Relaxed structures from a DFT study of COH adsorbed on Si-terminated PtSi(011) (axes b < a < c)

They can include metastable forms and reference structures, such as a clean host or a free molecule. Learned potentials proposed many of the starting structures, and made any amorphous part.

A slab (CHOPt48Si48), relaxed in rev-vdW-DF2 with the first 48 atoms held:
99
Lattice="13.2958 0 0 -5.9615 11.8844 0 0 0 25" pbc="T T F"
Si 6.135 1.099 6
Si 12.101 1.52 6
Si 1.321 4.07 6
Si 7.286 4.491 6
Si -3.494 7.041 6
Si 2.472 7.462 6
Si 4.988 10.012 6
Si -2.342 10.433 6
Pt 3.877 0.831 6.859
Pt 8.06 2.352 6.859
Pt -0.938 3.802 6.859
Pt 3.245 5.323 6.859
Pt 7.544 6.773 6.859
Pt -1.569 8.294 6.859
Pt 2.729 9.744 6.859
Pt 6.912 11.265 6.859
Pt 10.164 0.376 7.21
Pt 1.167 1.826 7.21
Pt 5.35 3.347 7.21
Pt 9.648 4.797 7.21
Pt 0.535 6.318 7.21
Pt 4.834 7.768 7.21
Pt -4.279 9.289 7.21
Pt 0.019 10.739 7.21
Si 7.906 0.108 8.069
Si 10.422 2.658 8.069
Si 3.091 3.079 8.069
Si 5.607 5.629 8.069
Si -1.723 6.051 8.069
Si 0.793 8.601 8.069
Si 6.758 9.022 8.069
Si -4.021 11.572 8.069
Si 4.608 0.151 9.099
Si 7.124 2.701 9.099
Si -0.206 3.122 9.099
Si 2.31 5.672 9.099
Si 8.275 6.093 9.099
Si -2.505 8.643 9.099
Si 3.461 9.065 9.099
Si 5.977 11.615 9.099
Pt 0.567 0.984 9.958
Pt 4.866 2.433 9.958
Pt 9.049 3.955 9.958
Pt 0.051 5.405 9.958
Pt 4.234 6.926 9.958
Pt 8.533 8.376 9.958
Pt -0.58 9.897 9.958
Pt 3.719 11.347 9.958
Pt 6.964 0.458 10.229
Pt 1.556 7.931 10.242
Pt 11.174 1.969 10.263
Pt 2.131 3.428 10.259
Pt 6.369 4.943 10.267
Pt -2.679 6.405 10.268
Pt 5.805 9.382 10.268
Pt -3.266 10.883 10.255
Si 2.841 1.288 11.116
Si 8.934 1.64 11.114
Si -1.971 4.259 11.141
Si 4.139 4.605 11.097
Si 6.511 7.244 11.135
Si -0.735 7.659 11.092
Si 7.792 10.562 11.113
Si 1.672 10.21 11.198
Si 0.749 4.513 12.248
Si -0.46 1.224 12.296
Si 5.518 1.698 12.282
Si 8.072 4.222 12.287
Si 3.279 7.168 12.261
Si 9.192 7.581 12.274
Si 4.309 10.523 12.333
Si -1.539 10.146 12.393
Pt 0.97 6.825 12.758
Pt 10.516 0.974 13.04
Pt -3.925 9.91 13.009
Pt 0.378 11.464 12.966
Pt 1.531 2.385 13.065
Pt 5.76 3.961 13.074
Pt 10.034 5.392 13.086
Pt 5.196 8.371 13.063
Pt 3.558 0.441 13.206
Pt 7.862 1.966 13.21
Pt 3.066 4.81 13.17
Pt 7.256 6.385 13.219
Pt -1.814 7.885 13.203
Pt 6.651 10.813 13.184
Pt -1.217 3.431 13.271
Pt 2.309 9.34 13.329
Si -0.972 5.783 14.102
Si 7.492 8.678 14.143
Si 2.562 11.64 14.102
Si 1.274 0.14 14.172
Si 3.842 2.701 14.182
Si 9.788 3.153 14.176
Si 4.95 6.109 14.172
Si 0.252 8.372 14.506
C 0.301 6.598 15.23
O 1.074 5.983 16.128
H 1.813 6.565 16.406

A slab (CHOPt48Si48), relaxed in rev-vdW-DF2 with the first 48 atoms held:
99
Lattice="13.2958 0 0 -5.9615 11.8844 0 0 0 25" pbc="T T F"
Si 6.135 1.099 6
Si 12.101 1.52 6
Si 1.321 4.07 6
Si 7.286 4.491 6
Si -3.494 7.041 6
Si 2.472 7.462 6
Si 4.988 10.012 6
Si -2.342 10.433 6
Pt 3.877 0.831 6.859
Pt 8.06 2.352 6.859
Pt -0.938 3.802 6.859
Pt 3.245 5.323 6.859
Pt 7.544 6.773 6.859
Pt -1.569 8.294 6.859
Pt 2.729 9.744 6.859
Pt 6.912 11.265 6.859
Pt 10.164 0.376 7.21
Pt 1.167 1.826 7.21
Pt 5.35 3.347 7.21
Pt 9.648 4.797 7.21
Pt 0.535 6.318 7.21
Pt 4.834 7.768 7.21
Pt -4.279 9.289 7.21
Pt 0.019 10.739 7.21
Si 7.906 0.108 8.069
Si 10.422 2.658 8.069
Si 3.091 3.079 8.069
Si 5.607 5.629 8.069
Si -1.723 6.051 8.069
Si 0.793 8.601 8.069
Si 6.758 9.022 8.069
Si -4.021 11.572 8.069
Si 4.608 0.151 9.099
Si 7.124 2.701 9.099
Si -0.206 3.122 9.099
Si 2.31 5.672 9.099
Si 8.275 6.093 9.099
Si -2.505 8.643 9.099
Si 3.461 9.065 9.099
Si 5.977 11.615 9.099
Pt 0.567 0.984 9.958
Pt 4.866 2.433 9.958
Pt 9.049 3.955 9.958
Pt 0.051 5.405 9.958
Pt 4.234 6.926 9.958
Pt 8.533 8.376 9.958
Pt -0.58 9.897 9.958
Pt 3.719 11.347 9.958
Pt 6.965 0.459 10.229
Pt 1.555 7.932 10.243
Pt 11.174 1.968 10.263
Pt 2.131 3.428 10.261
Pt 6.367 4.944 10.267
Pt -2.678 6.406 10.267
Pt 5.805 9.382 10.267
Pt -3.265 10.882 10.255
Si 2.841 1.289 11.118
Si 8.935 1.639 11.115
Si -1.97 4.258 11.139
Si 4.138 4.605 11.099
Si 6.513 7.245 11.132
Si -0.737 7.661 11.096
Si 7.793 10.561 11.114
Si 1.671 10.21 11.199
Si 0.752 4.513 12.244
Si -0.456 1.222 12.297
Si 5.518 1.699 12.281
Si 8.075 4.219 12.286
Si 3.277 7.17 12.263
Si 9.198 7.582 12.274
Si 4.31 10.521 12.335
Si -1.535 10.145 12.4
Pt 0.967 6.826 12.757
Pt 10.519 0.97 13.04
Pt -3.921 9.909 13.012
Pt 0.381 11.466 12.963
Pt 1.529 2.389 13.077
Pt 5.763 3.962 13.07
Pt 10.037 5.391 13.078
Pt 5.201 8.369 13.061
Pt 3.558 0.442 13.205
Pt 7.865 1.966 13.211
Pt 3.066 4.81 13.176
Pt 7.262 6.384 13.214
Pt -1.81 7.888 13.213
Pt 6.654 10.81 13.185
Pt -1.215 3.428 13.273
Pt 2.308 9.339 13.327
Si -0.972 5.776 14.083
Si 7.496 8.677 14.147
Si 2.56 11.638 14.1
Si 1.275 0.139 14.176
Si 3.847 2.7 14.186
Si 9.791 3.152 14.178
Si 4.956 6.108 14.156
Si 0.263 8.345 14.535
C 0.287 6.571 15.245
H 0.996 5.084 16.235
O 1.098 6.057 16.171

A slab (CHOPt48Si48), relaxed in rev-vdW-DF2 with the first 48 atoms held:
99
Lattice="13.2958 0 0 -5.9615 11.8844 0 0 0 25" pbc="T T F"
Si 6.135 1.099 6
Si 12.101 1.52 6
Si 1.321 4.07 6
Si 7.286 4.491 6
Si -3.494 7.041 6
Si 2.472 7.462 6
Si 4.988 10.012 6
Si -2.342 10.433 6
Pt 3.877 0.831 6.859
Pt 8.06 2.352 6.859
Pt -0.938 3.802 6.859
Pt 3.245 5.323 6.859
Pt 7.544 6.773 6.859
Pt -1.569 8.294 6.859
Pt 2.729 9.744 6.859
Pt 6.912 11.265 6.859
Pt 10.164 0.376 7.21
Pt 1.167 1.826 7.21
Pt 5.35 3.347 7.21
Pt 9.648 4.797 7.21
Pt 0.535 6.318 7.21
Pt 4.834 7.768 7.21
Pt -4.279 9.289 7.21
Pt 0.019 10.739 7.21
Si 7.906 0.108 8.069
Si 10.422 2.658 8.069
Si 3.091 3.079 8.069
Si 5.607 5.629 8.069
Si -1.723 6.051 8.069
Si 0.793 8.601 8.069
Si 6.758 9.022 8.069
Si -4.021 11.572 8.069
Si 4.608 0.151 9.099
Si 7.124 2.701 9.099
Si -0.206 3.122 9.099
Si 2.31 5.672 9.099
Si 8.275 6.093 9.099
Si -2.505 8.643 9.099
Si 3.461 9.065 9.099
Si 5.977 11.615 9.099
Pt 0.567 0.984 9.958
Pt 4.866 2.433 9.958
Pt 9.049 3.955 9.958
Pt 0.051 5.405 9.958
Pt 4.234 6.926 9.958
Pt 8.533 8.376 9.958
Pt -0.58 9.897 9.958
Pt 3.719 11.347 9.958
Pt 6.369 4.96 10.243
Pt 5.818 9.372 10.229
Pt 6.945 0.456 10.261
Pt 11.182 1.972 10.267
Pt 2.136 3.435 10.267
Pt -2.676 6.411 10.267
Pt 1.549 7.911 10.255
Pt -3.269 10.881 10.262
Si 2.845 1.287 11.138
Si 8.952 1.634 11.098
Si -1.968 4.274 11.132
Si 4.078 4.69 11.097
Si -0.688 7.59 11.114
Si 1.694 10.202 11.118
Si 7.788 10.552 11.114
Si 6.486 7.239 11.199
Si 5.565 1.542 12.244
Si -0.407 1.248 12.285
Si 8.091 4.199 12.262
Si 0.717 4.611 12.274
Si 9.124 7.549 12.335
Si -1.603 10.135 12.297
Si 4.37 10.613 12.281
Si 3.279 7.175 12.401
Pt 5.783 3.856 12.759
Pt 0.893 6.938 13.011
Pt 5.194 8.496 12.963
Pt -3.925 9.884 13.04
Pt 10.577 0.991 13.07
Pt 1.555 2.42 13.076
Pt 10.015 5.398 13.061
Pt 0.382 11.303 13.077
Pt 7.88 1.839 13.176
Pt -1.219 3.413 13.214
Pt 3.006 4.917 13.213
Pt -1.827 7.84 13.185
Pt 2.41 9.356 13.206
Pt 6.718 10.88 13.211
Pt 3.599 0.456 13.273
Pt 7.122 6.368 13.327
Si 3.84 2.804 14.084
Si -0.985 5.706 14.147
Si 7.374 8.667 14.099
Si 1.309 0.181 14.176
Si 9.771 3.138 14.155
Si 0.128 9.053 14.175
Si 2.698 11.614 14.187
Si 5.077 5.371 14.538
C 5.107 3.594 15.241
H 5.826 2.102 16.218
O 5.925 3.076 16.159

A slab (CHOPt48Si48), relaxed in rev-vdW-DF2 with the first 48 atoms held:
99
Lattice="13.2958 0 0 -5.9615 11.8844 0 0 0 25" pbc="T T F"
Si 6.135 1.099 6
Si 12.101 1.52 6
Si 1.321 4.07 6
Si 7.286 4.491 6
Si -3.494 7.041 6
Si 2.472 7.462 6
Si 4.988 10.012 6
Si -2.342 10.433 6
Pt 3.877 0.831 6.859
Pt 8.06 2.352 6.859
Pt -0.938 3.802 6.859
Pt 3.245 5.323 6.859
Pt 7.544 6.773 6.859
Pt -1.569 8.294 6.859
Pt 2.729 9.744 6.859
Pt 6.912 11.265 6.859
Pt 10.164 0.376 7.21
Pt 1.167 1.826 7.21
Pt 5.35 3.347 7.21
Pt 9.648 4.797 7.21
Pt 0.535 6.318 7.21
Pt 4.834 7.768 7.21
Pt -4.279 9.289 7.21
Pt 0.019 10.739 7.21
Si 7.906 0.108 8.069
Si 10.422 2.658 8.069
Si 3.091 3.079 8.069
Si 5.607 5.629 8.069
Si -1.723 6.051 8.069
Si 0.793 8.601 8.069
Si 6.758 9.022 8.069
Si -4.021 11.572 8.069
Si 4.608 0.151 9.099
Si 7.124 2.701 9.099
Si -0.206 3.122 9.099
Si 2.31 5.672 9.099
Si 8.275 6.093 9.099
Si -2.505 8.643 9.099
Si 3.461 9.065 9.099
Si 5.977 11.615 9.099
Pt 0.567 0.984 9.958
Pt 4.866 2.433 9.958
Pt 9.049 3.955 9.958
Pt 0.051 5.405 9.958
Pt 4.234 6.926 9.958
Pt 8.533 8.376 9.958
Pt -0.58 9.897 9.958
Pt 3.719 11.347 9.958
Pt 2.135 3.481 10.226
Pt 6.963 0.47 10.256
Pt 11.17 1.96 10.26
Pt 6.356 4.926 10.293
Pt -2.678 6.42 10.265
Pt 1.546 7.906 10.268
Pt 5.806 9.386 10.266
Pt -3.293 10.873 10.261
Si 2.879 1.306 11.023
Si 8.939 1.641 11.127
Si -1.991 4.274 11.105
Si 6.508 7.241 11.131
Si -0.682 7.572 11.128
Si 1.72 10.205 11.11
Si 4.139 4.602 11.15
Si 7.776 10.551 11.191
Si -1.565 10.06 12.249
Si -0.494 1.22 12.289
Si 5.537 1.622 12.29
Si 7.971 4.191 12.316
Si 0.684 4.656 12.263
Si 3.255 7.155 12.29
Si 9.173 7.596 12.299
Si 4.441 10.563 12.313
Pt 1.493 2.451 12.817
Pt 3.635 0.319 13.025
Pt 9.975 5.404 13.031
Pt 0.439 11.295 12.998
Pt 10.51 0.986 13.069
Pt 0.924 6.918 13.062
Pt 5.224 8.384 13.067
Pt -3.944 9.873 13.101
Pt 7.822 1.897 13.211
Pt -1.288 3.418 13.181
Pt 5.657 3.85 13.22
Pt 3.036 4.885 13.228
Pt 7.203 6.349 13.224
Pt -1.8 7.823 13.209
Pt 2.466 9.323 13.192
Pt 6.725 10.895 13.337
Si 0.164 9.071 14.142
Si 1.512 0.401 14.2
Si 3.523 2.578 14.152
Si 9.742 3.164 14.17
Si -1.02 5.677 14.162
Si 4.94 6.115 14.194
Si 7.477 8.659 14.157
Si 2.66 11.614 14.164
C 2.874 1.201 15.324
O 3.412 0.848 16.501
H -2.91 11.877 16.808

A slab (CHOPt48Si48), relaxed in rev-vdW-DF2 with the first 48 atoms held:
99
Lattice="13.2958 0 0 -5.9615 11.8844 0 0 0 25" pbc="T T F"
Si 6.135 1.099 6
Si 12.101 1.52 6
Si 1.321 4.07 6
Si 7.286 4.491 6
Si -3.494 7.041 6
Si 2.472 7.462 6
Si 4.988 10.012 6
Si -2.342 10.433 6
Pt 3.877 0.831 6.859
Pt 8.06 2.352 6.859
Pt -0.938 3.802 6.859
Pt 3.245 5.323 6.859
Pt 7.544 6.773 6.859
Pt -1.569 8.294 6.859
Pt 2.729 9.744 6.859
Pt 6.912 11.265 6.859
Pt 10.164 0.376 7.21
Pt 1.167 1.826 7.21
Pt 5.35 3.347 7.21
Pt 9.648 4.797 7.21
Pt 0.535 6.318 7.21
Pt 4.834 7.768 7.21
Pt -4.279 9.289 7.21
Pt 0.019 10.739 7.21
Si 7.906 0.108 8.069
Si 10.422 2.658 8.069
Si 3.091 3.079 8.069
Si 5.607 5.629 8.069
Si -1.723 6.051 8.069
Si 0.793 8.601 8.069
Si 6.758 9.022 8.069
Si -4.021 11.572 8.069
Si 4.608 0.151 9.099
Si 7.124 2.701 9.099
Si -0.206 3.122 9.099
Si 2.31 5.672 9.099
Si 8.275 6.093 9.099
Si -2.505 8.643 9.099
Si 3.461 9.065 9.099
Si 5.977 11.615 9.099
Pt 0.567 0.984 9.958
Pt 4.866 2.433 9.958
Pt 9.049 3.955 9.958
Pt 0.051 5.405 9.958
Pt 4.234 6.926 9.958
Pt 8.533 8.376 9.958
Pt -0.58 9.897 9.958
Pt 3.719 11.347 9.958
Pt 6.956 0.474 10.254
Pt 11.169 1.968 10.279
Pt 2.135 3.442 10.271
Pt 6.352 4.94 10.252
Pt -2.675 6.401 10.296
Pt 1.542 7.912 10.263
Pt 5.803 9.393 10.262
Pt -3.262 10.883 10.268
Si 2.847 1.301 11.125
Si 8.919 1.671 11.136
Si 4.12 4.619 11.118
Si 6.504 7.248 11.111
Si -0.686 7.584 11.126
Si 1.7 10.213 11.123
Si 7.807 10.538 11.123
Si -1.969 4.266 11.174
Si -0.389 1.204 12.22
Si 8.02 4.216 12.246
Si 5.523 1.66 12.293
Si 0.713 4.622 12.276
Si 3.223 7.183 12.299
Si 9.197 7.578 12.301
Si -1.594 10.148 12.291
Si 4.384 10.559 12.293
Pt 10.583 0.989 13.043
Pt 5.692 3.975 13.028
Pt 5.204 8.382 13.04
Pt 0.385 11.364 13.013
Pt 1.541 2.426 13.055
Pt 9.996 5.365 13.133
Pt 0.899 6.937 13.056
Pt -3.914 9.898 13.058
Pt 3.565 0.435 13.211
Pt 7.837 1.938 13.248
Pt 3.004 4.888 13.195
Pt 7.219 6.383 13.192
Pt -1.806 7.857 13.202
Pt 2.424 9.361 13.216
Pt 6.696 10.823 13.198
Pt -1.175 3.39 13.272
Si 3.812 2.732 14.147
Si -1.01 5.689 14.116
Si 2.662 11.669 14.128
Si 1.288 0.177 14.206
Si 4.944 6.131 14.185
Si 7.479 8.662 14.16
Si 0.149 9.106 14.18
Si 9.441 3.349 14.458
C 10.993 2.312 14.717
H 12.343 1.317 15.645
O 11.509 1.815 15.839
